Relaxed structures: Sb(0001) on ZrO2(111) (baddeleyite structure)

The metal film is strained to fit the substrate, and the learned potential PET-MAD placed it. DFT then relaxed the substrate's upper half and the film's two nearest planes, with the rest of the film rigid.

The strained film alone (60 Sb atoms), relaxed in r2SCAN+rVV10:
60
Lattice="7.3281 0 0 -2.1033 20.2304 0 0 0 31.2828" pbc="T T F"
Sb 5.472 16.242 16.047
Sb 7.15 0.06 16.117
Sb 5.846 12.164 16.134
Sb 1.989 14.178 16.082
Sb 1.566 18.276 16.07
Sb 3.266 2.127 16.165
Sb 6.703 4.105 16.197
Sb 2.852 6.124 16.22
Sb 6.27 8.138 16.199
Sb 2.408 10.149 16.166
Sb 3.046 16.314 17.611
Sb 4.727 0.123 17.68
Sb 0.848 2.144 17.739
Sb -0.003 10.256 17.746
Sb 3.442 12.274 17.723
Sb -0.422 14.299 17.663
Sb -0.832 18.326 17.675
Sb 4.309 4.184 17.807
Sb 0.426 6.205 17.774
Sb 3.869 8.241 17.791
Sb 2.357 0.447 20.398
Sb 5.81 2.47 20.398
Sb 1.936 4.493 20.398
Sb 5.39 6.516 20.398
Sb 1.515 8.539 20.398
Sb 4.969 10.562 20.398
Sb 1.095 12.585 20.398
Sb 4.548 14.608 20.398
Sb 0.674 16.631 20.398
Sb 4.128 18.654 20.398
Sb 7.242 0.447 21.908
Sb 3.368 2.47 21.908
Sb 6.821 4.493 21.908
Sb 2.947 6.516 21.908
Sb 6.401 8.539 21.908
Sb 2.526 10.562 21.908
Sb 5.98 12.585 21.908
Sb 2.106 14.608 21.908
Sb 5.559 16.631 21.908
Sb 1.685 18.654 21.908
Sb 4.799 0.447 24.18
Sb 0.925 2.47 24.18
Sb 4.379 4.493 24.18
Sb 0.504 6.516 24.18
Sb 3.958 8.539 24.18
Sb 0.084 10.562 24.18
Sb 3.537 12.585 24.18
Sb -0.337 14.609 24.18
Sb 3.117 16.631 24.18
Sb -0.758 18.654 24.18
Sb 2.357 0.447 25.69
Sb 5.81 2.47 25.69
Sb 1.936 4.493 25.69
Sb 5.39 6.516 25.69
Sb 1.515 8.539 25.69
Sb 4.969 10.562 25.69
Sb 1.095 12.585 25.69
Sb 4.548 14.608 25.69
Sb 0.674 16.631 25.69
Sb 4.128 18.654 25.69

The substrate's slab alone (72 O and 36 Zr atoms), relaxed in r2SCAN+rVV10:
108
Lattice="7.3281 0 0 -2.1033 20.2304 0 0 0 31.2828" pbc="T T F"
O 3.321 3.567 5.5
O 0.177 10.31 5.5
O 4.361 17.053 5.5
O 6.253 2.902 5.769
O 1.007 5.459 5.839
O 3.109 9.646 5.769
O 5.191 12.203 5.839
O -0.035 16.389 5.769
O 2.047 18.946 5.839
O 4.826 6.27 6.024
O 1.682 13.013 6.024
O -1.461 19.757 6.024
Zr 2.987 5.273 6.437
Zr -0.157 12.016 6.437
Zr 4.027 18.76 6.437
Zr 6.577 4.881 6.503
Zr 3.433 11.625 6.503
Zr 0.289 18.368 6.503
Zr 4.346 2.312 6.693
Zr 1.203 9.055 6.693
Zr 5.387 15.798 6.693
Zr 0.361 1.599 6.773
Zr 4.546 8.342 6.773
Zr 1.402 15.086 6.773
O 5.783 0.697 7.093
O 2.639 7.441 7.093
O -0.505 14.184 7.093
O 2.431 1.574 7.156
O -0.713 8.318 7.156
O 3.471 15.061 7.156
O 4.626 4.117 7.619
O 1.482 10.86 7.619
O -1.661 17.603 7.619
O 0.308 3.471 7.751
O 4.493 10.214 7.751
O 1.349 16.958 7.751
O -0.534 5.826 8.326
O 3.65 12.57 8.326
O 0.506 19.313 8.326
O 2.45 5.175 8.499
O -0.694 11.918 8.499
O 3.491 18.662 8.499
O 0.43 0.945 8.73
O 4.614 7.689 8.73
O 1.471 14.432 8.73
O 4.364 1.859 8.908
O 1.22 8.602 8.908
O 5.405 15.346 8.908
Zr 2.452 0.881 9.282
Zr -0.692 7.625 9.282
Zr 3.492 14.368 9.282
Zr 5.877 0.402 9.359
Zr 2.733 7.146 9.359
Zr -0.41 13.889 9.359
Zr 0.571 4.445 9.516
Zr 4.755 11.188 9.516
Zr 1.612 17.932 9.516
Zr 3.999 3.961 9.652
Zr 0.855 10.705 9.652
Zr 5.04 17.448 9.652
O 2.143 2.976 9.977
O -1.001 9.719 9.977
O 3.183 16.462 9.977
O 6.029 3.893 10.163
O 2.886 10.636 10.163
O -0.258 17.38 10.163
O 0.856 6.41 10.381
O 5.041 13.154 10.381
O 1.897 19.897 10.381
O 3.842 5.771 10.563
O 0.699 12.514 10.563
O 4.883 19.257 10.563
O 6.141 1.373 11.14
O 2.998 8.116 11.14
O -0.146 14.859 11.14
O 1.826 0.728 11.265
O 6.01 7.471 11.265
O 2.866 14.214 11.265
O 4.034 3.286 11.754
O 0.686 4.139 11.779
O 0.89 10.03 11.754
O 4.871 10.882 11.779
O 5.075 16.773 11.754
O 1.727 17.626 11.779
Zr 6.111 3.243 12.12
Zr 2.967 9.987 12.12
Zr -0.177 16.73 12.12
Zr 2.118 2.526 12.192
Zr 6.302 9.27 12.192
Zr 3.159 16.013 12.192
Zr 0.332 6.31 12.443
Zr 4.063 6.711 12.382
Zr 4.516 13.054 12.443
Zr 0.919 13.454 12.382
Zr 1.372 19.797 12.443
Zr 5.103 20.198 12.382
O 5.83 5.314 12.862
O 2.686 12.057 12.862
O -0.458 18.801 12.862
O 2.309 6.122 13.049
O -0.835 12.865 13.049
O 3.349 19.609 13.049
O 0.211 1.943 13.122
O 4.396 8.687 13.122
O 1.252 15.43 13.122
O 3.146 1.273 13.381
O 0.002 8.016 13.381
O 4.186 14.76 13.381

The strained film alone (60 Sb atoms), relaxed in r2SCAN+rVV10:
60
Lattice="7.3281 0 0 -2.1033 20.2304 0 0 0 31.2828" pbc="T T F"
Sb 6.91 0.057 14.874
Sb 3.035 2.08 14.874
Sb 6.489 4.103 14.874
Sb 2.615 6.127 14.874
Sb 6.069 8.15 14.874
Sb 2.194 10.173 14.874
Sb 5.648 12.196 14.874
Sb 1.774 14.219 14.874
Sb 5.227 16.242 14.874
Sb 1.353 18.265 14.874
Sb 4.497 0.136 16.45
Sb 0.623 2.159 16.45
Sb 4.077 4.182 16.45
Sb 0.202 6.205 16.45
Sb 3.656 8.228 16.45
Sb -0.218 10.251 16.45
Sb 3.236 12.274 16.45
Sb -0.639 14.297 16.45
Sb 2.815 16.32 16.45
Sb -1.06 18.343 16.45
Sb 2.149 0.459 19.116
Sb 5.602 2.482 19.116
Sb 1.728 4.505 19.116
Sb 5.182 6.528 19.116
Sb 1.307 8.551 19.116
Sb 4.761 10.574 19.116
Sb 0.887 12.597 19.116
Sb 4.34 14.62 19.116
Sb 0.466 16.643 19.116
Sb 3.92 18.666 19.116
Sb 7.034 0.459 20.626
Sb 3.16 2.482 20.626
Sb 6.613 4.505 20.626
Sb 2.739 6.528 20.626
Sb 6.193 8.551 20.626
Sb 2.318 10.574 20.626
Sb 5.772 12.597 20.626
Sb 1.898 14.62 20.626
Sb 5.351 16.643 20.626
Sb 1.477 18.666 20.626
Sb 4.591 0.459 22.898
Sb 0.717 2.482 22.898
Sb 4.171 4.505 22.898
Sb 0.296 6.528 22.898
Sb 3.75 8.551 22.898
Sb -0.124 10.574 22.898
Sb 3.329 12.597 22.898
Sb -0.545 14.62 22.898
Sb 2.909 16.643 22.898
Sb -0.966 18.666 22.898
Sb 2.149 0.459 24.408
Sb 5.602 2.482 24.408
Sb 1.728 4.505 24.408
Sb 5.182 6.528 24.408
Sb 1.307 8.551 24.408
Sb 4.761 10.574 24.408
Sb 0.887 12.597 24.408
Sb 4.34 14.62 24.408
Sb 0.466 16.643 24.408
Sb 3.92 18.666 24.408
